Relaxed surfaces of Y2Mo4O15 (P21/c)

Miller indices refer to the conventional cell with roughly a = 6.8 Å, b = 9.6 Å, c = 10.5 Å, beta = 105.6°. A slab's termination, or an adsorbate's site, needn't be the most stable one. Unless it was free, the lattice is the bulk crystal's, which may come from another functional.

A (100) slab with H2O added as an adsorbate (2 H, 16 Mo, 61 O and 8 Y atoms), relaxed in r2SCAN with the first 43 atoms held:
87
Lattice="9.6053 0 0 0 10.588 0 0 0 28.4541" pbc="T T F"
O 0.624 0.554 6.03
O 4.33 7.19 6.044
O 3.041 1.614 6.933
O 1.76 6.685 7.028
O 2.741 9.393 6.966
Mo 1.775 0.42 7.247
Mo 3.259 7.602 7.272
O 6.223 3.377 7.923
O 8.411 8.778 7.94
O 8.184 5.481 8.012
O 6.27 0.222 8.074
Y 4.702 1.825 8.378
Y 0.108 7.01 8.455
O 0.961 0.786 8.793
O 4.026 7.13 8.808
O 3.337 3.587 8.881
Mo 7.301 4.294 8.974
Mo 7.263 9.65 8.974
O 1.649 8.524 9.242
O 3.582 0.092 9.407
O 1.173 5.358 9.539
O 8.45 3.185 9.725
O 6.218 8.489 9.764
Mo 2.4 4.285 10.18
O 6.377 5.187 10.191
O 8.133 10.518 10.237
Mo 2.546 9.584 10.337
O 5.277 2.18 10.526
O 9.021 7.419 10.57
Y 9.481 1.561 10.924
Y 5.071 6.92 10.917
O 1.619 2.976 11.064
O 3.527 5.205 11.227
O 3.548 8.561 11.331
O 1.402 10.437 11.407
O 7.478 2.021 12.105
Mo 5.741 2.02 12.21
O 6.928 7.329 12.279
Mo 8.673 7.282 12.276
O 5.061 0.484 12.691
O 9.319 5.731 12.72
O 4.848 3.519 12.939
O 0.045 8.732 12.985
O 4.521 6.511 13.22
O 0.22 1.158 13.265
O 2.146 4.891 13.671
Mo 3.888 4.957 13.667
Mo 0.901 10.219 13.78
O 2.643 10.231 13.872
O 6.201 1.831 14.478
O 8.227 3.787 14.671
O 8.348 7.112 14.683
O 6.37 9.243 14.863
Y 4.663 0.131 15.004
Y 0.273 5.375 14.98
O 4.285 4.775 15.364
O 0.425 10.049 15.455
Mo 7.338 2.619 15.591
O 1.686 7.044 15.625
O 3.284 1.744 15.701
Mo 7.171 7.949 15.746
O 1.234 3.685 16.135
O 3.756 9.044 16.189
O 5.981 6.805 16.339
O 8.425 1.521 16.427
Mo 2.339 2.579 16.937
O 6.469 3.502 16.924
Mo 2.587 7.917 16.874
O 8.801 5.442 17.024
O 5.827 0.986 17.055
O 8.02 8.684 17.094
Y 4.918 5.17 17.494
Y 9.453 10.321 17.723
O 1.421 1.378 17.857
O 3.426 6.729 17.88
O 1.489 8.817 17.895
O 3.429 3.537 17.951
Mo 6.706 1.753 18.425
Mo 8.218 4.966 18.638
O 8.126 3.144 18.861
O 6.566 5.583 18.898
O 7.742 0.452 19.017
O 5.552 2.086 19.604
O 9.243 5.693 19.785
H 9.515 8.101 19.796
O 9.284 9.04 19.774
H 8.425 9.135 20.199

A (100) slab (16 Mo, 60 O and 8 Y atoms), relaxed in r2SCAN with the first 43 atoms held:
84
Lattice="9.6053 0 0 0 10.588 0 0 0 28.4541" pbc="T T F"
O 0.624 0.554 6.03
O 4.33 7.19 6.044
O 3.041 1.614 6.933
O 1.76 6.685 7.028
O 2.741 9.393 6.966
Mo 1.775 0.42 7.247
Mo 3.259 7.602 7.272
O 6.223 3.377 7.923
O 8.411 8.778 7.94
O 8.184 5.481 8.012
O 6.27 0.222 8.074
Y 4.702 1.825 8.378
Y 0.108 7.01 8.455
O 0.961 0.786 8.793
O 4.026 7.13 8.808
O 3.337 3.587 8.881
Mo 7.301 4.294 8.974
Mo 7.263 9.65 8.974
O 1.649 8.524 9.242
O 3.582 0.092 9.407
O 1.173 5.358 9.539
O 8.45 3.185 9.725
O 6.218 8.489 9.764
Mo 2.4 4.285 10.18
O 6.377 5.187 10.191
O 8.133 10.518 10.237
Mo 2.546 9.584 10.337
O 5.277 2.18 10.526
O 9.021 7.419 10.57
Y 9.481 1.561 10.924
Y 5.071 6.92 10.917
O 1.619 2.976 11.064
O 3.527 5.205 11.227
O 3.548 8.561 11.331
O 1.402 10.437 11.407
O 7.478 2.021 12.105
Mo 5.741 2.02 12.21
O 6.928 7.329 12.279
Mo 8.673 7.282 12.276
O 5.061 0.484 12.691
O 9.319 5.731 12.72
O 4.848 3.519 12.939
O 0.045 8.732 12.985
O 0.248 1.174 13.248
O 4.539 6.512 13.22
O 2.16 4.929 13.703
Mo 3.904 4.963 13.686
Mo 0.933 10.227 13.728
O 2.67 10.233 13.834
O 6.183 1.836 14.475
O 8.172 3.829 14.68
O 8.337 7.096 14.689
O 6.371 9.231 14.892
Y 4.67 0.113 15.021
Y 0.26 5.372 15.009
O 4.311 4.799 15.381
O 0.469 10.048 15.41
Mo 7.301 2.64 15.595
O 3.33 1.77 15.684
O 1.614 7.055 15.746
Mo 7.192 7.947 15.772
O 1.275 3.692 16.118
O 3.635 9.093 16.242
O 8.431 1.54 16.382
O 6.005 6.823 16.407
Mo 2.388 2.601 16.924
O 6.412 3.465 16.936
O 5.846 0.895 17.019
Mo 2.51 7.952 16.98
O 8.802 5.343 17.059
O 8.096 8.678 17.082
Y 4.926 5.205 17.539
Y 9.486 10.401 17.568
O 1.464 1.393 17.829
O 3.421 6.777 17.932
O 3.461 3.549 17.961
O 1.398 8.841 18.023
Mo 6.719 1.593 18.434
Mo 8.211 4.823 18.662
O 8.075 2.989 18.849
O 7.809 0.294 18.942
O 6.579 5.487 18.954
O 5.564 1.81 19.634
O 9.275 5.405 19.831
